Relaxed structures from a DFT study of Y on Ge's site in Ge (Fd-3m)

They can include metastable forms and reference structures, such as a clean host or a free molecule. Learned potentials proposed many of the starting structures, and made any amorphous part.

A periodic cell (Ge255Y, charge -1), relaxed in r2SCAN:
256
Lattice="-11.352 11.352 11.352 11.352 -11.352 11.352 11.352 11.352 -11.352" pbc="T T T"
Ge 11.331 11.351 -8.515
Ge 12.773 7.096 -7.095
Ge 9.93 9.926 -7.095
Ge 14.189 5.675 -5.676
Ge 11.355 8.512 -5.671
Ge 8.511 11.35 -5.679
Ge 5.673 14.194 -5.672
Ge 12.774 4.254 -4.255
Ge 9.939 7.092 -4.259
Ge 15.609 7.087 -4.253
Ge 7.095 9.934 -4.259
Ge 9.929 12.768 -4.258
Ge 12.771 9.887 -4.209
Ge 7.048 15.61 -4.209
Ge 5.744 5.681 -2.904
Ge 8.516 2.838 -2.84
Ge 11.353 5.672 -2.835
Ge 17.028 5.673 -2.838
Ge 8.522 8.519 -2.841
Ge 14.192 8.483 -2.806
Ge 11.351 11.35 -2.834
Ge 5.68 11.361 -2.841
Ge 8.511 14.19 -2.834
Ge 5.644 17.031 -2.806
Ge 4.342 4.249 -1.537
Ge 12.772 1.428 -1.41
Ge 18.479 1.43 -1.407
Ge 9.931 4.256 -1.417
Ge 15.614 4.251 -1.417
Ge 7.107 7.095 -1.429
Ge 12.769 7.076 -1.399
Ge 4.256 9.946 -1.43
Ge 9.935 9.936 -1.415
Ge 1.417 12.77 -1.417
Ge 7.097 12.774 -1.415
Ge 4.237 15.608 -1.399
Ge 1.391 1.531 -1.306
Ge 2.882 5.722 -0.326
Ge 8.516 -0.002 0
Ge 19.925 0.06 0.036
Ge 5.667 2.831 -0.006
Ge 11.352 2.846 0.008
Ge 17.04 2.84 0.002
Ge 8.512 5.676 0.003
Ge 14.194 5.666 0.008
Ge 5.708 8.547 -0.018
Ge 11.35 8.512 0.005
Ge 2.837 11.351 0.003
Ge 8.524 11.363 0.003
Ge 0.007 14.191 0.008
Ge 5.673 14.189 0.005
Ge 2.827 17.033 0.008
Ge 0.001 19.879 0.003
Ge 0.295 3.134 0.296
Ge 4.254 7.093 1.296
Ge 1.423 -1.409 1.424
Ge 12.774 -1.418 1.417
Ge 18.478 -1.387 1.415
Ge 4.343 1.3 1.412
Ge 9.931 1.421 1.419
Ge 15.614 1.421 1.414
Ge -1.307 1.532 1.392
Ge 7.088 4.247 1.41
Ge 12.77 4.266 1.428
Ge 9.928 7.097 1.425
Ge 1.408 9.927 1.41
Ge 7.111 9.95 1.424
Ge 12.767 9.934 1.423
Ge -1.418 12.77 1.419
Ge 4.258 12.767 1.425
Ge 1.427 15.609 1.428
Ge 7.095 15.606 1.423
Y 2.082 4.92 2.084
Ge 2.838 -2.835 2.839
Ge 14.189 -2.838 2.837
Ge 19.864 -2.837 2.835
Ge 5.745 -0.068 2.843
Ge 11.353 0.003 2.834
Ge 17.028 -0.001 2.835
Ge 8.513 2.84 2.838
Ge 14.194 2.846 2.828
Ge 19.864 2.818 2.837
Ge 5.625 5.646 2.809
Ge 11.351 5.686 2.849
Ge 2.807 8.464 2.809
Ge 8.503 8.508 2.845
Ge 14.188 8.514 2.839
Ge 5.669 11.342 2.845
Ge 0.001 11.352 2.838
Ge 11.347 11.351 2.843
Ge 2.847 14.19 2.848
Ge 8.512 14.186 2.843
Ge 0.007 17.033 2.828
Ge 5.675 17.027 2.839
Ge 2.884 2.51 2.885
Ge -0.328 5.723 2.884
Ge 15.609 -1.415 4.249
Ge 12.769 1.439 4.238
Ge 7.059 7.078 4.24
Ge 4.239 9.898 4.24
Ge -1.4 15.608 4.238
Ge 12.773 -4.258 4.259
Ge 4.264 -1.429 4.265
Ge 9.939 -1.422 4.255
Ge 1.41 1.3 4.344
Ge 7.108 1.408 4.258
Ge 18.439 1.417 4.257
Ge 4.256 4.133 4.257
Ge -1.539 4.249 4.344
Ge 9.929 4.263 4.259
Ge 15.609 4.26 4.257
Ge 1.294 7.094 4.256
Ge 12.768 7.109 4.271
Ge -1.431 9.946 4.258
Ge 9.926 9.933 4.268
Ge 1.424 12.767 4.259
Ge 7.094 12.765 4.268
Ge 4.27 15.607 4.271
Ge 14.192 0.031 5.645
Ge 2.807 5.646 5.627
Ge -2.808 17.031 5.645
Ge 8.512 -5.679 5.677
Ge 14.19 -5.675 5.68
Ge 5.679 -2.847 5.68
Ge 11.355 -2.834 5.675
Ge 17.03 -2.835 5.667
Ge 2.842 -0.067 5.746
Ge 8.523 -0.004 5.681
Ge -0.007 2.831 5.668
Ge 5.709 2.819 5.71
Ge 11.35 2.843 5.675
Ge -2.906 5.681 5.745
Ge 8.503 5.683 5.671
Ge 14.188 5.676 5.676
Ge -0.02 8.547 5.71
Ge 5.67 8.509 5.672
Ge 11.356 8.535 5.697
Ge 2.844 11.342 5.671
Ge -2.843 11.362 5.681
Ge 8.523 11.362 5.696
Ge -5.673 14.194 5.675
Ge 0.004 14.189 5.675
Ge 5.696 14.194 5.697
Ge 12.771 -1.371 7.049
Ge -4.21 15.61 7.049
Ge 7.126 -7.099 7.128
Ge 12.774 -7.09 7.106
Ge 9.93 -4.258 7.088
Ge 15.615 -4.25 7.086
Ge 7.095 -1.421 7.097
Ge 4.257 1.408 7.109
Ge 9.935 1.422 7.098
Ge 15.605 1.426 7.092
Ge 1.408 4.247 7.089
Ge 7.111 4.261 7.113
Ge 12.767 4.261 7.097
Ge -1.431 7.095 7.109
Ge 4.239 7.077 7.06
Ge 9.926 7.106 7.095
Ge 15.6 7.096 7.099
Ge -4.26 9.934 7.097
Ge 7.094 9.933 7.095
Ge 1.422 9.95 7.113
Ge -1.417 12.774 7.098
Ge 4.267 12.765 7.095
Ge 14.194 -2.769 8.447
Ge 11.331 -5.677 8.513
Ge 8.511 -2.842 8.512
Ge 5.68 -0.004 8.524
Ge 11.351 0.003 8.512
Ge 2.837 2.84 8.514
Ge 8.525 2.841 8.526
Ge 14.185 2.84 8.517
Ge 0.001 5.676 8.514
Ge 5.669 5.683 8.505
Ge 11.347 5.681 8.513
Ge -2.843 8.519 8.524
Ge 2.844 8.508 8.504
Ge 8.523 8.533 8.524
Ge 14.186 8.515 8.514
Ge -5.681 11.35 8.512
Ge 0.002 11.363 8.526
Ge 5.694 11.362 8.524
Ge 2.842 14.186 8.513
Ge 8.573 -8.478 8.574
Ge 12.762 -4.171 9.814
Ge 7.086 -4.258 9.932
Ge 4.253 -1.422 9.941
Ge 9.929 -1.42 9.931
Ge 1.417 1.421 9.933
Ge 7.097 1.423 9.937
Ge -1.418 4.256 9.933
Ge 4.258 4.263 9.93
Ge 9.941 4.259 9.942
Ge -4.261 7.092 9.941
Ge 1.424 7.097 9.93
Ge 7.094 7.106 9.927
Ge 12.764 7.101 9.935
Ge -7.097 9.926 9.932
Ge -1.416 9.936 9.937
Ge 4.267 9.933 9.927
Ge 9.943 9.966 9.945
Ge -4.259 12.768 9.931
Ge 10.044 -7.122 10.046
Ge 8.511 -5.677 11.332
Ge 11.344 -2.846 11.346
Ge 8.512 5.681 11.348
Ge -8.516 11.35 11.332
Ge 2.842 11.351 11.348
Ge 5.673 -2.834 11.356
Ge 2.832 0.003 11.354
Ge 8.511 0.003 11.352
Ge 0.007 2.846 11.353
Ge 5.673 2.843 11.352
Ge -2.836 5.671 11.354
Ge 2.847 5.686 11.353
Ge -5.673 8.512 11.356
Ge 0.004 8.512 11.351
Ge 5.696 8.535 11.357
Ge 7.104 -7.09 12.776
Ge 4.257 -4.257 12.774
Ge 9.813 -4.17 12.763
Ge 7.047 -1.371 12.773
Ge -1.411 1.428 12.773
Ge 4.237 1.439 12.771
Ge 1.426 4.265 12.771
Ge 7.095 4.261 12.769
Ge -7.096 7.096 12.774
Ge -1.4 7.076 12.771
Ge 4.27 7.109 12.769
Ge 9.934 7.101 12.766
Ge -4.21 9.886 12.773
Ge 5.678 -5.675 14.191
Ge 8.446 -2.769 14.195
Ge 5.644 0.032 14.193
Ge 2.827 2.846 14.196
Ge 8.516 2.84 14.186
Ge 0.007 5.666 14.195
Ge 5.675 5.676 14.189
Ge -2.807 8.483 14.193
Ge 7.084 -4.25 15.617
Ge 4.248 -1.415 15.61
Ge 1.412 1.421 15.616
Ge 7.091 1.426 15.607
Ge -1.418 4.251 15.616
Ge 4.255 4.26 15.611
Ge -4.254 7.087 15.61
Ge 7.098 7.096 15.601
Ge 5.666 -2.834 17.032
Ge 2.834 -0.001 17.029
Ge 0.001 2.84 17.042
Ge 4.255 1.417 18.44
Ge 1.414 -1.387 18.48
Ge -1.409 1.43 18.48
Ge 0.035 0.06 19.926
Ge 2.836 2.818 19.865

A periodic cell (Ge255Y, charge -1), relaxed in HSE06:
256
Lattice="-11.372 11.372 11.372 11.372 -11.372 11.372 11.372 11.372 -11.372" pbc="T T T"
Ge 8.526 8.537 -8.52
Ge 7.109 7.106 -7.102
Ge 12.798 7.123 -7.082
Ge 9.949 9.958 -7.101
Ge 7.116 12.801 -7.11
Ge 14.22 5.688 -5.681
Ge 5.687 8.528 -5.685
Ge 11.369 8.538 -5.674
Ge 8.529 11.378 -5.681
Ge 5.698 14.219 -5.695
Ge 7.111 4.266 -4.265
Ge 4.268 7.104 -4.262
Ge 9.95 7.104 -4.265
Ge 7.112 9.948 -4.262
Ge 12.786 9.953 -4.256
Ge 4.29 12.79 -4.28
Ge 2.839 2.844 -2.836
Ge 5.69 5.684 -2.843
Ge 11.373 5.683 -2.845
Ge 2.848 8.525 -2.844
Ge 8.532 8.526 -2.843
Ge 14.21 8.524 -2.843
Ge 5.691 11.367 -2.844
Ge 2.862 14.156 -2.836
Ge 8.527 14.215 -2.839
Ge 5.681 17.051 -2.835
Ge 1.419 1.42 -1.419
Ge 7.112 1.426 -1.421
Ge 12.784 1.431 -1.423
Ge 4.264 4.267 -1.419
Ge 9.946 4.27 -1.422
Ge 15.636 4.263 -1.423
Ge 1.421 7.112 -1.418
Ge 7.103 7.113 -1.419
Ge 12.79 7.103 -1.421
Ge 4.252 9.964 -1.419
Ge 9.949 9.951 -1.419
Ge 7.104 12.794 -1.418
Ge 4.248 15.635 -1.42
Ge 1.474 18.489 -1.384
Ge 2.843 -0.001 0
Ge 8.536 0.005 -0.001
Ge 14.2 0.016 0.002
Ge 19.899 -0.001 0.001
Ge 5.686 2.844 0
Ge 17.058 2.843 -0.001
Ge 11.365 2.85 0
Ge 2.843 5.69 0.002
Ge 8.525 5.691 0.001
Ge 14.211 5.68 -0.001
Ge 5.677 8.538 -0.005
Ge 11.371 8.529 0
Ge 2.816 11.399 -0.026
Ge 8.526 11.372 0.002
Ge 5.677 14.216 -0.001
Ge 0.001 19.901 0.002
Ge 2.863 17.051 0.059
Ge 1.425 -1.425 1.425
Ge 12.792 -1.42 1.423
Ge 18.474 -1.412 1.43
Ge -1.42 1.42 1.419
Ge 4.264 1.421 1.42
Ge 9.952 1.425 1.423
Ge 15.636 1.424 1.423
Ge 1.412 4.266 1.412
Ge 7.106 4.266 1.423
Ge 12.791 4.263 1.423
Ge -1.418 7.112 1.422
Ge 4.264 7.115 1.424
Ge 9.949 7.109 1.424
Ge 15.634 7.1 1.415
Ge 1.416 9.972 1.416
Ge 7.101 9.951 1.424
Ge 4.245 12.799 1.416
Ge 1.367 15.59 1.367
Ge 7.104 15.633 1.422
Ge -1.384 18.489 1.474
Ge 2.848 -2.846 2.848
Ge 0 -0.002 2.842
Ge 5.687 -0.007 2.836
Ge 11.372 0.001 2.845
Ge -2.836 2.844 2.839
Ge 2.828 2.842 2.828
Ge 8.527 2.843 2.845
Ge 14.215 2.843 2.845
Ge 0.002 5.69 2.844
Ge 5.685 5.69 2.845
Ge 11.373 5.688 2.845
Ge -2.844 8.525 2.848
Ge 2.837 8.542 2.837
Ge 8.526 8.529 2.845
Ge -0.026 11.401 2.815
Ge 5.674 11.378 2.837
Ge 2.819 14.241 2.819
Ge 8.526 14.213 2.844
Ge 14.207 -2.844 2.851
Ge 17.059 0.008 2.85
Ge -2.837 14.157 2.862
Ge 0.059 17.052 2.862
Ge 4.242 4.266 4.242
Ge 9.95 9.973 4.243
Ge 1.416 12.799 4.244
Ge -1.42 15.636 4.248
Ge 7.112 -4.266 4.268
Ge 4.265 -1.421 4.265
Ge 9.949 -1.428 4.258
Ge 15.637 -1.421 4.265
Ge 1.42 1.421 4.264
Ge 7.102 1.414 4.255
Ge 12.797 1.419 4.269
Ge -1.419 4.267 4.264
Ge 9.951 4.265 4.265
Ge 15.644 4.267 4.258
Ge -4.262 7.104 4.268
Ge 1.424 7.115 4.264
Ge 7.117 7.098 4.278
Ge 12.802 7.113 4.255
Ge 4.266 9.95 4.266
Ge -1.419 9.965 4.251
Ge -4.28 12.79 4.29
Ge 7.1 12.791 4.264
Ge 4.253 15.635 4.253
Ge 5.644 2.824 5.644
Ge 11.391 8.57 5.645
Ge 8.532 -5.686 5.69
Ge 14.21 -5.685 5.691
Ge 11.369 -2.854 5.677
Ge 5.687 -2.844 5.687
Ge 2.836 -0.007 5.687
Ge 8.526 -0.009 5.678
Ge 14.22 -0.005 5.69
Ge 0 2.844 5.686
Ge 11.373 2.842 5.687
Ge -2.843 5.684 5.69
Ge 2.845 5.69 5.686
Ge 8.541 5.673 5.71
Ge 14.224 5.689 5.678
Ge -5.685 8.528 5.687
Ge -0.005 8.539 5.677
Ge 5.689 8.526 5.69
Ge -2.845 11.368 5.69
Ge 2.837 11.378 5.674
Ge 8.526 11.37 5.686
Ge -5.695 14.219 5.698
Ge -0.001 14.217 5.677
Ge 5.678 14.22 5.678
Ge -2.835 17.051 5.681
Ge 12.79 -7.107 7.112
Ge 4.268 -4.266 7.112
Ge 9.95 -4.263 7.111
Ge 7.109 -1.426 7.11
Ge 12.797 -1.447 7.093
Ge -1.421 1.426 7.112
Ge 4.254 1.414 7.102
Ge 9.987 1.37 7.099
Ge 7.082 4.203 7.083
Ge 12.845 4.227 7.099
Ge -4.265 4.265 7.111
Ge 1.423 4.266 7.106
Ge -7.103 7.105 7.11
Ge -1.42 7.113 7.102
Ge 4.277 7.098 7.117
Ge 10.011 7.133 7.083
Ge -4.262 9.948 7.112
Ge 7.117 9.938 7.117
Ge 1.424 9.952 7.1
Ge -7.11 12.801 7.116
Ge -1.418 12.794 7.103
Ge 4.264 12.792 7.1
Ge 9.949 12.792 7.107
Ge 1.421 15.634 7.104
Ge 7.103 15.635 7.103
Ge 5.69 -5.686 8.532
Ge 11.373 -5.683 8.533
Ge 8.537 -2.837 8.537
Ge -0.001 0.005 8.536
Ge 5.677 -0.009 8.526
Ge 11.43 -0.018 8.536
Ge 8.517 2.745 8.518
Ge 2.844 2.843 8.528
Ge 0.001 5.691 8.525
Ge 5.709 5.673 8.542
Ge 11.469 5.698 8.518
Ge -8.52 8.537 8.526
Ge -2.843 8.526 8.532
Ge 2.845 8.53 8.526
Ge 8.542 8.505 8.542
Ge -5.681 11.378 8.529
Ge 0.002 11.372 8.526
Ge 5.685 11.37 8.526
Ge -2.84 14.215 8.527
Ge 2.844 14.214 8.526
Ge 8.525 14.215 8.525
Ge 9.088 5.125 9.09
Ge 9.946 -7.106 9.946
Ge 4.257 -1.428 9.949
Ge -1.422 4.27 9.946
Ge 1.423 7.109 9.949
Ge -7.1 9.958 9.949
Ge -1.419 9.951 9.949
Ge 4.242 9.973 9.95
Ge 7.106 12.792 9.949
Ge 7.111 -4.263 9.95
Ge 9.952 -1.404 9.952
Ge 1.423 1.424 9.953
Ge 7.098 1.37 9.987
Ge 12.736 1.48 9.997
Ge 4.264 4.265 9.951
Ge -4.265 7.104 9.95
Ge 7.082 7.133 10.012
Ge 9.951 9.951 9.951
Y 10.821 3.403 10.819
Ge 11.365 -8.529 11.365
Ge 8.532 -5.683 11.373
Ge 5.677 -2.854 11.369
Ge 11.371 -2.833 11.371
Ge 2.845 0.001 11.372
Ge 8.535 -0.018 11.43
Ge 5.687 2.842 11.373
Ge 0 2.85 11.365
Ge -2.845 5.683 11.373
Ge 2.844 5.688 11.373
Ge -5.674 8.539 11.369
Ge 0 8.529 11.372
Ge 5.644 8.571 11.392
Ge 8.517 5.698 11.47
Ge 9.995 1.481 12.734
Ge 7.112 -7.107 12.79
Ge 1.423 -1.421 12.792
Ge 7.092 -1.447 12.797
Ge -1.423 1.431 12.784
Ge 4.269 1.419 12.797
Ge 7.098 4.228 12.846
Ge 1.423 4.263 12.791
Ge -7.081 7.123 12.798
Ge -1.421 7.103 12.79
Ge 4.254 7.114 12.802
Ge -4.256 9.953 12.787
Ge 5.691 -5.685 14.21
Ge 2.85 -2.844 14.208
Ge 0.001 0.015 14.2
Ge 5.689 -0.005 14.22
Ge 2.845 2.843 14.215
Ge -5.681 5.688 14.22
Ge -0.001 5.68 14.211
Ge 5.677 5.69 14.224
Ge -2.843 8.525 14.21
Ge 4.264 -1.422 15.637
Ge 1.423 1.423 15.636
Ge -1.423 4.263 15.637
Ge 4.257 4.267 15.644
Ge 1.414 7.1 15.634
Ge 2.85 0.007 17.06
Ge -0.001 2.843 17.059
Ge 1.43 -1.412 18.475
Ge 0.001 -0.001 19.9

A periodic cell (Ge255Y, charge +1), relaxed in r2SCAN:
256
Lattice="-11.352 11.352 11.352 11.352 -11.352 11.352 11.352 11.352 -11.352" pbc="T T T"
Ge 11.239 11.322 -8.484
Ge 12.77 7.097 -7.098
Ge 9.872 9.89 -7.051
Ge 14.198 5.675 -5.671
Ge 11.358 8.501 -5.662
Ge 8.49 11.361 -5.652
Ge 7.093 4.257 -4.258
Ge 12.768 4.259 -4.258
Ge 9.924 7.089 -4.25
Ge 7.081 9.928 -4.244
Ge 8.513 2.841 -2.839
Ge 14.188 2.843 -2.838
Ge 5.672 5.679 -2.841
Ge 11.351 5.673 -2.834
Ge 8.512 8.514 -2.834
Ge 5.668 11.359 -2.832
Ge 5.675 17.025 -2.838
Ge 7.097 1.421 -1.418
Ge 12.769 1.426 -1.415
Ge 4.242 4.265 -1.427
Ge 9.93 4.254 -1.415
Ge 15.608 4.253 -1.415
Ge 7.093 7.096 -1.419
Ge 12.768 7.096 -1.421
Ge 4.257 9.94 -1.416
Ge 9.931 9.935 -1.419
Ge 7.094 12.776 -1.418
Ge 4.254 15.609 -1.419
Ge 1.416 18.443 -1.418
Ge 8.514 0 0.002
Ge 14.186 0.003 0
Ge 11.35 2.833 0.005
Ge 17.028 2.834 0.004
Ge 5.675 2.853 -0.014
Ge 8.513 5.678 -0.003
Ge 14.188 5.676 -0.004
Ge 2.904 5.777 -0.005
Ge 0.002 8.513 0.004
Ge 11.351 8.515 -0.002
Ge 5.708 8.551 -0.003
Ge 2.834 11.355 0
Ge 8.523 11.367 -0.002
Ge 0.003 14.191 0.005
Ge 5.673 14.193 0
Ge 2.837 17.026 0.002
Y 0.949 1.888 0.95
Ge 7.092 -1.416 1.419
Ge 12.766 -1.417 1.417
Ge 4.246 1.436 1.402
Ge 9.931 1.411 1.427
Ge 15.603 1.419 1.419
Ge 21.016 1.468 1.37
Ge 7.097 4.256 1.418
Ge 12.769 4.253 1.412
Ge 18.424 4.274 1.429
Ge 1.368 4.525 1.37
Ge 9.932 7.095 1.415
Ge 15.6 7.098 1.415
Ge 4.306 7.156 1.429
Ge 1.418 9.938 1.419
Ge 7.114 9.957 1.42
Ge 4.254 12.775 1.417
Ge 1.426 15.61 1.427
Ge -1.42 18.443 1.418
Ge 4.252 18.449 1.419
Ge 1.401 21.295 1.402
Ge 2.837 -2.828 2.839
Ge 8.513 -2.843 2.848
Ge 5.664 -0.001 2.839
Ge 17.008 -0.006 2.845
Ge 8.514 2.837 2.839
Ge 14.186 2.838 2.835
Ge 5.698 5.699 2.83
Ge 11.348 5.665 2.823
Ge 17.009 5.688 2.843
Ge 2.843 8.533 2.845
Ge 8.518 8.52 2.831
Ge 14.184 8.515 2.83
Ge -0.001 11.355 2.835
Ge 5.674 11.36 2.834
Ge 0 17.026 2.839
Ge 11.351 -0.012 2.85
Ge 19.764 2.844 2.906
Ge 2.866 2.95 2.868
Ge -0.007 5.777 2.906
Ge 2.849 14.19 2.85
Ge 1.401 1.436 4.247
Ge -1.429 4.265 4.244
Ge 12.77 7.075 4.233
Ge 7.091 12.775 4.25
Ge 7.103 -4.266 4.271
Ge 4.257 -1.421 4.259
Ge 9.933 -1.438 4.276
Ge 15.593 -1.423 4.261
Ge 7.092 1.419 4.254
Ge 12.766 1.422 4.255
Ge 18.384 1.409 4.308
Ge 4.299 4.317 4.301
Ge 9.932 4.258 4.256
Ge 15.601 4.254 4.259
Ge 7.106 7.108 4.263
Ge 1.428 7.156 4.308
Ge -1.417 9.94 4.259
Ge 4.26 9.948 4.261
Ge 9.935 9.932 4.251
Ge 1.415 12.775 4.255
Ge -1.421 15.609 4.256
Ge 4.275 15.608 4.276
Ge 11.347 8.481 5.64
Ge 8.53 -5.693 5.701
Ge 11.355 -2.868 5.707
Ge 5.684 -2.847 5.685
Ge 17.022 -2.837 5.675
Ge 2.837 -0.001 5.666
Ge 8.513 -0.009 5.681
Ge 14.181 0.005 5.676
Ge 5.688 2.83 5.69
Ge 11.348 2.838 5.675
Ge 16.99 2.841 5.709
Ge -0.016 2.853 5.677
Ge -2.842 5.679 5.674
Ge 2.828 5.699 5.7
Ge 8.516 5.677 5.676
Ge 14.182 5.67 5.67
Ge 5.673 8.518 5.675
Ge -0.005 8.551 5.709
Ge 8.501 11.347 5.658
Ge -2.834 11.359 5.67
Ge 2.832 11.36 5.676
Ge -0.001 14.193 5.675
Ge 5.705 14.185 5.707
Ge -2.84 17.025 5.676
Ge 12.78 9.882 7.034
Ge 7.146 -7.114 7.147
Ge 4.269 -4.266 7.104
Ge 9.951 -4.309 7.147
Ge 15.605 -4.253 7.092
Ge 1.418 -1.416 7.094
Ge 7.103 -1.432 7.104
Ge 12.766 -1.412 7.092
Ge -1.42 1.421 7.099
Ge 4.252 1.419 7.094
Ge 9.929 1.421 7.094
Ge 15.584 1.418 7.116
Ge -4.26 4.257 7.094
Ge 1.416 4.256 7.099
Ge 7.1 4.265 7.102
Ge 12.765 4.257 7.095
Ge -1.421 7.096 7.094
Ge 4.261 7.108 7.108
Ge 9.931 7.096 7.094
Ge 15.613 7.082 7.083
Ge -4.246 9.928 7.083
Ge 7.09 9.936 7.092
Ge 1.418 9.957 7.116
Ge -1.42 12.776 7.095
Ge 4.248 12.775 7.092
Ge 9.915 12.761 7.074
Ge 11.345 11.285 8.413
Ge 5.699 -5.693 8.532
Ge 8.53 -2.863 8.532
Ge 2.846 -2.843 8.515
Ge 14.193 -2.82 8.502
Ge 0 0 8.516
Ge 5.68 -0.009 8.515
Ge 11.346 0.001 8.514
Ge -2.841 2.841 8.515
Ge 2.837 2.837 8.516
Ge 8.516 2.837 8.518
Ge 14.174 2.841 8.525
Ge -0.004 5.678 8.515
Ge 5.675 5.677 8.518
Ge 11.347 5.675 8.513
Ge -2.836 8.514 8.514
Ge 2.83 8.52 8.52
Ge 8.51 8.517 8.511
Ge 14.18 8.491 8.492
Ge 5.657 11.347 8.502
Ge -5.654 11.361 8.492
Ge -0.004 11.367 8.525
Ge 8.604 -8.533 8.605
Ge 11.37 -5.767 8.605
Ge 12.78 -4.235 9.917
Ge 4.275 -1.438 9.935
Ge 9.936 -1.419 9.937
Ge 1.426 1.411 9.933
Ge 7.092 1.421 9.931
Ge 12.762 1.42 9.937
Ge -1.417 4.254 9.931
Ge 4.254 4.258 9.933
Ge 9.935 4.259 9.937
Ge -4.252 7.089 9.926
Ge 1.413 7.095 9.934
Ge 7.092 7.096 9.933
Ge -7.053 9.89 9.874
Ge -1.42 9.935 9.933
Ge 4.249 9.932 9.936
Ge 9.923 9.947 9.925
Ge 7.072 12.761 9.917
Ge 7.146 -4.309 9.953
Ge 10.15 -7.313 10.151
Ge -8.486 11.322 11.24
Ge 8.513 0.001 11.348
Ge 5.673 2.838 11.35
Ge 2.822 5.665 11.35
Ge 8.511 5.675 11.349
Ge 5.638 8.481 11.349
Ge 11.336 8.514 11.338
Ge 8.412 11.285 11.347
Ge 8.604 -5.767 11.372
Ge 5.705 -2.868 11.357
Ge 2.849 -0.012 11.353
Ge 0.003 2.833 11.352
Ge -2.836 5.673 11.353
Ge -5.664 8.501 11.36
Ge -0.004 8.515 11.352
Ge 9.915 -4.235 12.781
Ge 1.415 -1.417 12.768
Ge 7.091 -1.412 12.767
Ge -1.417 1.426 12.771
Ge 4.254 1.422 12.768
Ge 9.935 1.42 12.764
Ge -4.26 4.259 12.77
Ge 1.41 4.253 12.771
Ge 7.094 4.257 12.767
Ge -1.423 7.096 12.769
Ge 4.232 7.075 12.772
Ge 7.032 9.882 12.781
Ge 8.501 -2.82 14.195
Ge -0.001 0.003 14.187
Ge 5.674 0.005 14.182
Ge -2.839 2.843 14.189
Ge 2.834 2.838 14.187
Ge 8.523 2.841 14.175
Ge -5.672 5.675 14.2
Ge -0.006 5.676 14.189
Ge 5.668 5.67 14.183
Ge 2.829 8.515 14.186
Ge 8.49 8.491 14.182
Ge 7.09 -4.253 15.606
Ge 4.26 -1.423 15.594
Ge 1.417 1.419 15.605
Ge 7.114 1.418 15.585
Ge -1.416 4.253 15.61
Ge 4.257 4.254 15.603
Ge 1.414 7.098 15.602
Ge 7.081 7.082 15.615
Ge 5.673 -2.837 17.024
Ge 2.843 -0.006 17.009
Ge 0.002 2.834 17.029
Ge 5.708 2.841 16.992
Ge 2.841 5.688 17.01
Ge 4.306 1.409 18.386
Ge 1.428 4.274 18.426
Ge 2.904 2.844 19.765
Ge 1.368 1.468 21.017
